Relaxed structures: Fm-3m MgS(100) on I4mm Pb2ZrTiO6(110) [perovskite (100)]

5 cells of MgS(100) on 2 of Pb2ZrTiO6(110), with [031] along [1-10]; the film is strained by +1.2% and −1.9% in the plane and +0.4% along its normal. The learned potential PET-MAD placed the film on the substrate, for up to three pairs of terminations. DFT then relaxed up to 6 Å on each side of the interface, with the rest of the substrate held and the rest of the film rigid, and the same atoms of each slab alone.

The interface (35 Mg, 60 O, 20 Pb, 35 S, 10 Ti and 10 Zr atoms), relaxed in r2SCAN+rVV10:
170
Lattice="5.5953 5.7694 0 -5.9489 5.7694 0 0 0 50.4" pbc="T T F"
Pb 1.294 1.429 7.042
O -0.969 1.557 7.015
Pb 1.118 7.198 7.042
O -1.146 7.326 7.015
O 1.717 3.702 7.145
Pb -1.679 3.868 7.117
O 1.54 9.471 7.145
Pb -1.856 9.637 7.117
O -0.027 5.159 8.909
O -2.955 5.53 8.931
O 2.817 5.53 8.931
O -0.204 10.928 8.909
Ti 1.471 4.09 8.968
Zr -1.453 6.901 9.009
Zr 4.319 6.901 9.009
Ti 1.294 9.859 8.968
O 0.627 2.264 9.11
O -2.34 2.859 9.067
O 0.45 8.033 9.11
O -2.517 8.628 9.067
O -4.029 3.917 10.977
O 1.743 3.917 10.977
O -1.052 1.108 11.099
Pb -1.587 4.1 11.071
O -1.229 6.878 11.099
Pb -4.516 7.1 11.126
Pb 1.256 7.1 11.126
Pb -1.764 9.869 11.071
Ti -1.277 1.239 13.056
O 0.276 2.449 13.056
O -2.594 2.515 13.056
Zr -4.265 4.136 13.056
Zr 1.508 4.136 13.056
O -2.616 5.418 13.056
O 3.156 5.418 13.056
O -5.667 5.496 13.056
O 0.105 5.496 13.056
Ti -1.454 7.008 13.056
O 0.1 8.218 13.056
O -2.77 8.285 13.056
O -1.081 1.049 15.006
O -1.258 6.818 15.006
O -4.056 3.934 15.124
O 1.716 3.933 15.124
Pb -1.526 4.279 15.065
Pb -4.501 7.164 15.065
Pb 1.271 7.164 15.065
Pb -1.703 10.049 15.065
Zr -1.29 1.251 17.074
O 0.358 2.534 17.074
O -2.692 2.611 17.074
Ti -4.252 4.124 17.074
Ti 1.52 4.124 17.074
O -2.698 5.334 17.074
O 3.074 5.334 17.074
O -5.568 5.4 17.074
O 0.204 5.4 17.074
Zr -1.467 7.021 17.074
O 0.182 8.303 17.074
O -2.869 8.38 17.074
O -4.056 3.934 19.025
O 1.716 3.933 19.025
O -1.081 1.049 19.142
Pb -1.526 4.279 19.084
O -1.258 6.818 19.142
Pb -4.501 7.164 19.084
Pb 1.271 7.164 19.084
Pb -1.703 10.049 19.084
O 3.142 5.384 20.967
O 0.124 8.241 21.001
O 2.962 8.229 21.034
O 0.216 2.448 21.104
Zr -4.199 4.12 21.11
Zr 1.461 4.091 21.059
O -2.619 5.476 21.077
O 0.149 5.562 21.116
Ti -1.448 6.99 21.086
Ti 4.296 6.997 21.097
O -2.729 8.343 21.112
O -0.097 11.181 21.173
Pb -1.637 9.912 22.818
Pb 1.304 6.957 22.916
O 1.763 4.272 23.116
O 4.159 6.695 23.082
O -1.118 7.125 23.052
O 1.536 9.511 23.226
Pb -4.311 7.031 23.293
Pb -1.382 4.045 23.551
O 0.268 2.538 24.71
O -5.434 5.519 24.842
O -2.702 5.515 24.845
O -2.977 8.358 24.774
Ti 1.429 4.1 24.927
Ti -4.208 4.202 25.007
O 0.089 5.415 24.984
Zr 4.306 6.708 25.084
Zr -1.423 7.202 25.051
O -2.378 2.547 25.497
O 2.87 5.192 25.554
O 0.124 8.664 25.557
Mg -2.149 2.52 27.587
S 0.463 3.52 27.637
Mg 2.674 4.857 27.625
Mg 0.095 9.074 27.638
S -3.336 4.688 27.678
S 4.894 5.97 27.683
S -2.089 7.891 27.683
S 1.337 6.93 27.901
Mg -4.407 6.998 27.892
Mg -0.797 5.657 27.98
S -1.923 2.382 30.303
Mg 0.368 3.491 30.334
S 2.64 4.617 30.312
Mg 4.849 5.833 30.338
S 0.103 9.285 30.326
Mg -3.228 4.609 30.35
S -0.931 5.757 30.417
S -4.392 6.955 30.385
Mg 1.395 6.961 30.361
Mg -2.106 8.097 30.36
Mg -1.949 2.338 32.954
S 0.325 3.492 32.954
S -3.174 4.646 32.954
Mg 2.598 4.646 32.954
Mg -0.901 5.799 32.954
S 4.871 5.799 32.954
Mg -4.399 6.953 32.954
S 1.373 6.953 32.954
S -2.126 8.107 32.954
Mg 0.148 9.261 32.954
S -1.949 2.338 35.556
Mg 0.325 3.492 35.556
Mg -3.174 4.646 35.556
S 2.598 4.646 35.556
S -0.901 5.799 35.556
Mg 4.871 5.799 35.556
S -4.399 6.953 35.556
Mg 1.373 6.953 35.556
Mg -2.126 8.107 35.556
S 0.148 9.261 35.556
Mg -1.949 2.338 38.158
S 0.325 3.492 38.158
S -3.174 4.646 38.158
Mg 2.598 4.646 38.158
Mg -0.901 5.799 38.158
S 4.871 5.799 38.158
Mg -4.399 6.953 38.158
S 1.373 6.953 38.158
S -2.126 8.107 38.158
Mg 0.148 9.261 38.158
S -1.95 2.336 40.727
S 2.597 4.644 40.727
S -0.901 5.797 40.727
S -4.4 6.951 40.727
S 0.147 9.259 40.727
Mg 0.324 3.491 40.808
Mg -3.175 4.645 40.808
Mg 4.87 5.799 40.808
Mg 1.372 6.953 40.808
Mg -2.127 8.107 40.808
Mg -1.953 2.339 43.239
Mg 2.594 4.647 43.239
Mg -0.905 5.801 43.239
Mg -4.403 6.955 43.239
Mg 0.144 9.263 43.239
S 0.323 3.49 43.424
S -3.176 4.644 43.424
S 4.87 5.798 43.424
S 1.371 6.951 43.424
S -2.127 8.105 43.424

The strained slab of Fm-3m MgS(100) alone (35 Mg and 35 S atoms), relaxed in r2SCAN+rVV10:
70
Lattice="5.5953 5.7694 0 -5.9489 5.7694 0 0 0 28.8" pbc="T T F"
S 0.332 3.49 6.518
S -3.167 4.644 6.518
S 4.879 5.798 6.518
S 1.38 6.952 6.518
S -2.119 8.106 6.518
Mg -1.942 2.338 6.708
Mg 2.604 4.645 6.708
Mg -0.894 5.799 6.708
Mg -4.393 6.953 6.708
Mg 0.154 9.261 6.708
S -1.94 2.337 9.216
Mg 0.333 3.491 9.15
Mg -3.166 4.645 9.15
S 2.606 4.645 9.216
S -0.892 5.799 9.216
Mg 4.88 5.799 9.15
S -4.391 6.953 9.216
Mg 1.381 6.953 9.15
Mg -2.117 8.107 9.15
S 0.156 9.261 9.216
Mg -1.939 2.339 11.798
S 0.335 3.493 11.798
S -3.164 4.647 11.798
Mg 2.608 4.647 11.798
Mg -0.89 5.801 11.798
S 4.882 5.801 11.798
Mg -4.389 6.955 11.798
S 1.383 6.955 11.798
S -2.115 8.109 11.798
Mg 0.158 9.262 11.798
S -1.939 2.339 14.4
Mg 0.335 3.493 14.4
Mg -3.164 4.647 14.4
S 2.608 4.647 14.4
S -0.89 5.801 14.4
Mg 4.882 5.801 14.4
S -4.389 6.955 14.4
Mg 1.383 6.955 14.4
Mg -2.115 8.109 14.4
S 0.158 9.262 14.4
Mg -1.939 2.339 17.001
S 0.335 3.493 17.001
S -3.164 4.647 17.001
Mg 2.608 4.647 17.001
Mg -0.89 5.801 17.001
S 4.882 5.801 17.001
Mg -4.389 6.955 17.001
S 1.383 6.955 17.001
S -2.115 8.109 17.001
Mg 0.158 9.262 17.001
S -1.939 2.337 19.57
S 2.607 4.645 19.57
S -0.891 5.799 19.57
S -4.39 6.953 19.57
S 0.157 9.261 19.57
Mg 0.334 3.493 19.652
Mg -3.165 4.647 19.652
Mg 4.881 5.801 19.652
Mg 1.382 6.955 19.652
Mg -2.116 8.108 19.652
Mg -1.943 2.341 22.082
Mg 2.604 4.649 22.082
Mg -0.894 5.803 22.082
Mg -4.393 6.956 22.082
Mg 0.154 9.264 22.082
S 0.333 3.491 22.268
S -3.166 4.645 22.268
S 4.88 5.799 22.268
S 1.381 6.953 22.268
S -2.117 8.107 22.268

The interface (35 Mg, 60 O, 20 Pb, 35 S, 10 Ti and 10 Zr atoms), relaxed in r2SCAN+rVV10:
170
Lattice="5.5953 5.7694 0 -5.9489 5.7694 0 0 0 50.4" pbc="T T F"
O -2.594 2.519 6.939
O 0.216 2.483 6.853
Zr -4.258 4.131 6.936
Zr 1.514 4.131 6.936
O -2.659 5.479 6.861
O 0.097 5.491 6.917
O 3.113 5.479 6.861
O -2.771 8.288 6.939
O 0.039 8.253 6.853
O -0.08 11.26 6.917
Ti -1.272 1.241 7.036
Ti -1.449 7.011 7.036
Pb -1.467 4.229 8.704
Pb -4.43 7.129 8.729
Pb 1.342 7.129 8.729
Pb -1.644 9.998 8.704
O -1.112 1.079 8.831
O -1.289 6.848 8.831
O 1.671 3.965 8.884
O 1.494 9.734 8.884
O 0.354 2.541 10.902
Ti 1.515 4.126 10.904
O -2.693 5.32 10.898
O 3.079 5.32 10.898
O -5.551 5.396 10.887
O 0.221 5.396 10.887
Zr -1.466 7.015 10.912
Zr 4.306 7.015 10.912
O 0.177 8.31 10.902
O -2.873 8.36 10.864
O 2.899 8.36 10.864
Ti 1.338 9.896 10.904
O -4.056 3.934 12.829
O 1.716 3.933 12.829
O -1.081 1.049 12.947
Pb -1.526 4.279 12.888
O -1.258 6.818 12.947
Pb -4.501 7.164 12.888
Pb 1.271 7.164 12.888
Pb -1.703 10.049 12.888
Ti -1.277 1.239 14.897
O 0.276 2.449 14.897
O -2.594 2.515 14.897
Zr -4.265 4.136 14.897
Zr 1.508 4.136 14.897
O -2.616 5.418 14.897
O 3.156 5.418 14.897
O -5.667 5.496 14.897
O 0.105 5.496 14.897
Ti -1.454 7.008 14.897
O 0.1 8.218 14.897
O -2.77 8.285 14.897
O -1.081 1.049 16.847
O -1.258 6.818 16.847
Pb -1.526 4.279 16.906
Pb -4.501 7.164 16.906
Pb 1.271 7.164 16.906
Pb -1.703 10.049 16.906
O -4.056 3.934 16.965
O 1.716 3.933 16.965
Zr -1.29 1.251 18.916
O 0.358 2.534 18.916
O -2.692 2.611 18.916
Ti -4.252 4.124 18.916
Ti 1.52 4.124 18.916
O -2.698 5.334 18.916
O 3.074 5.334 18.916
O -5.568 5.4 18.916
O 0.204 5.4 18.916
Zr -1.467 7.021 18.916
O 0.182 8.303 18.916
O -2.869 8.38 18.916
O 1.764 3.922 20.836
Pb -4.397 7.154 20.824
Pb -1.558 10.046 20.844
Pb 1.269 7.21 20.878
O 1.413 9.687 20.904
Pb -1.474 4.364 20.958
O 4.534 6.685 20.986
O -1.266 6.884 20.974
O 0.461 2.299 22.729
O -2.423 2.684 22.833
O -0.037 5.302 22.789
Ti -1.209 1.342 22.908
Zr 1.589 4.151 22.892
O -2.803 5.574 22.855
O 0.255 8.051 22.938
Ti -1.489 7.041 22.995
Zr -4.18 4.066 23.063
O -2.66 8.462 23.061
O -0.225 10.982 23.118
O 3.033 5.613 23.163
O -0.867 1.275 24.801
Pb -1.204 4.292 24.792
O -1.202 6.686 24.79
Pb 1.464 1.596 24.874
O 1.166 3.838 24.876
Pb 4.386 4.765 24.878
Pb 1.111 7.057 24.86
O 1.507 9.38 25.133
Mg 1.674 9.314 27.136
S -1.512 4.444 27.813
S -5.042 5.675 27.817
S 3.026 6.687 27.804
S -0.414 7.919 27.832
S 1.981 3.232 27.911
Mg -2.672 6.781 28.042
Mg -0.367 2.116 28.056
Mg 4.236 4.421 28.107
Mg 0.804 5.561 28.082
S -0.288 2.105 30.541
Mg 1.996 3.247 30.514
Mg -1.543 4.401 30.524
Mg -4.968 5.542 30.489
S 0.753 5.559 30.547
S -2.698 6.733 30.532
Mg 3.001 6.784 30.465
Mg -0.394 7.915 30.479
S 1.825 9.055 30.543
S 4.267 4.437 30.558
Mg -0.272 2.113 33.13
S 2.001 3.267 33.13
S -1.497 4.42 33.13
Mg 4.275 4.42 33.13
S -4.996 5.574 33.13
Mg 0.776 5.574 33.13
Mg -2.722 6.728 33.13
S 3.05 6.728 33.13
S -0.449 7.882 33.13
Mg 1.824 9.036 33.13
S -0.272 2.113 35.732
Mg 2.001 3.267 35.732
Mg -1.497 4.42 35.732
S 4.275 4.42 35.732
Mg -4.996 5.574 35.732
S 0.776 5.574 35.732
S -2.722 6.728 35.732
Mg 3.05 6.728 35.732
Mg -0.449 7.882 35.732
S 1.824 9.036 35.732
Mg -0.272 2.113 38.333
S 2.001 3.267 38.333
S -1.497 4.42 38.333
Mg 4.275 4.42 38.333
S -4.996 5.574 38.333
Mg 0.776 5.574 38.333
Mg -2.722 6.728 38.333
S 3.05 6.728 38.333
S -0.449 7.882 38.333
Mg 1.824 9.036 38.333
S -0.273 2.111 40.902
S 4.274 4.419 40.902
S 0.775 5.572 40.902
S -2.723 6.726 40.902
S 1.824 9.034 40.902
Mg 2 3.266 40.984
Mg -1.498 4.42 40.984
Mg -4.997 5.574 40.984
Mg 3.049 6.728 40.984
Mg -0.45 7.882 40.984
Mg -0.276 2.114 43.414
Mg 4.271 4.422 43.414
Mg 0.772 5.576 43.414
Mg -2.726 6.73 43.414
Mg 1.82 9.037 43.414
S 2 3.265 43.6
S -1.499 4.419 43.6
S -4.998 5.572 43.6
S 3.048 6.726 43.6
S -0.451 7.88 43.6
